Relaxed structures: I41/amd TiO2(112) on I41/a SrZnF4(001)

1 cell of TiO2(112) on 1 of SrZnF4(001), with [11-1] along [100]; the film is strained by +1.4% and −0.6% in the plane and −0.4% along its normal. The learned potential PET-MAD placed the film on the substrate, for up to three pairs of terminations. DFT then relaxed up to 6 Å on each side of the interface, with the rest of the substrate held and the rest of the film rigid, and the same atoms of each slab alone.

The interface (28 F, 32 O, 7 Sr, 16 Ti and 7 Zn atoms), relaxed in r2SCAN+rVV10:
90
Lattice="5.4266 0 0 0 5.4266 0 0 0 51.2" pbc="T T F"
F 4.369 1.279 6.601
F 1.059 4.148 6.602
Zn 5.425 0 7.499
Sr 2.713 2.712 7.555
F 1.378 0.928 8.498
F 4.059 4.487 8.507
F 4.037 1.826 9.467
F 1.401 3.589 9.473
Zn 0 2.714 10.443
Sr 2.713 5.425 10.429
F 0.899 1.335 11.43
F 4.529 4.092 11.431
F 3.623 1.348 12.33
F 1.803 4.079 12.33
Sr 0 0 13.333
Zn 2.713 2.713 13.333
F 1.348 1.803 14.335
F 4.079 3.623 14.335
F 4.079 0.91 15.218
F 1.348 4.517 15.218
Zn 2.713 0 16.22
Sr 0 2.713 16.22
F 1.803 1.366 17.223
F 3.623 4.061 17.223
F 4.517 1.366 18.106
F 0.91 4.061 18.106
Zn 0 0 19.108
Sr 2.713 2.713 19.108
F 1.366 0.91 20.111
F 4.061 4.517 20.111
F 4.048 1.805 21.001
F 1.347 3.639 20.966
Sr 2.711 0.004 22.009
Zn 0.014 2.711 21.972
F 0.788 1.246 22.942
F 4.488 4.04 22.984
F 1.783 3.882 23.773
F 3.453 1.326 23.996
Sr 0.028 5.318 24.796
Zn 2.65 2.766 25.082
F 4.411 3.299 25.923
O 1.371 1.921 26.324
F 1.921 4.743 26.286
O 4.148 0.773 26.625
Ti 2.514 0.769 27.459
Ti 5.211 2.102 27.461
O 3.358 2.204 28.411
O 0.684 0.899 28.508
O 5.392 3.61 28.678
O 2.703 4.893 28.833
Ti 3.694 3.502 29.739
Ti 0.973 4.867 29.775
O 1.951 3.488 30.703
O 4.698 4.85 30.738
O 1.301 0.783 31.132
O 4.013 2.158 31.098
Ti 4.996 0.798 32.074
Ti 2.282 2.156 32.073
O 3.272 0.796 33.04
O 0.566 2.144 33.053
O 2.59 3.525 33.416
O 5.309 4.87 33.428
Ti 0.874 3.511 34.397
Ti 3.586 4.87 34.395
O 4.576 3.509 35.363
O 1.871 4.858 35.376
O 3.895 0.812 35.739
O 1.187 2.156 35.75
Ti 2.178 0.798 36.719
Ti 4.891 2.156 36.718
O 0.454 0.796 37.685
O 3.175 2.144 37.699
O 5.199 3.525 38.062
O 2.491 4.87 38.073
Ti 3.482 3.511 39.042
Ti 0.768 4.87 39.04
O 1.771 3.486 39.996
O 4.488 4.895 40.001
O 1.134 0.792 40.375
O 3.848 2.169 40.379
Ti 4.823 0.879 41.342
Ti 2.11 2.076 41.343
O 3.164 0.808 42.375
O 0.452 2.15 42.375
O 2.537 3.458 42.605
O 5.249 4.929 42.608
Ti 0.666 3.729 43.603
Ti 3.379 4.655 43.603
O 4.583 3.606 44.594
O 1.868 4.78 44.592

The strained slab of I41/amd TiO2(112) alone (32 O and 16 Ti atoms), relaxed in r2SCAN+rVV10:
48
Lattice="5.4266 0 0 0 5.4266 0 0 0 32" pbc="T T F"
O 3.938 0.932 6.959
O 1.226 2.081 6.962
Ti 2.426 1.027 7.942
Ti 5.139 1.981 7.942
O 0.538 0.788 8.96
O 3.252 2.215 8.966
O 5.333 3.561 9.165
O 2.622 4.873 9.165
Ti 3.689 3.603 10.21
Ti 0.976 4.831 10.21
O 1.942 3.53 11.177
O 4.657 4.901 11.18
O 1.304 0.802 11.554
O 4.021 2.21 11.561
Ti 5.016 0.824 12.519
Ti 2.302 2.182 12.517
O 3.292 0.822 13.485
O 0.586 2.17 13.498
O 2.61 3.551 13.861
O 5.329 4.896 13.872
Ti 0.894 3.537 14.841
Ti 3.606 4.896 14.84
O 4.596 3.535 15.807
O 1.89 4.883 15.82
O 3.915 0.838 16.183
O 1.207 2.182 16.195
Ti 2.198 0.824 17.164
Ti 4.911 2.182 17.162
O 0.474 0.822 18.13
O 3.195 2.17 18.143
O 5.219 3.551 18.506
O 2.511 4.896 18.517
Ti 3.502 3.537 19.486
Ti 0.788 4.896 19.485
O 1.791 3.512 20.44
O 4.508 4.921 20.446
O 1.154 0.818 20.82
O 3.868 2.195 20.824
Ti 4.843 0.905 21.787
Ti 2.13 2.102 21.788
O 3.184 0.834 22.819
O 0.472 2.175 22.82
O 2.557 3.483 23.05
O 5.269 4.955 23.052
Ti 0.686 3.754 24.047
Ti 3.399 4.681 24.047
O 4.603 3.632 25.038
O 1.888 4.806 25.037
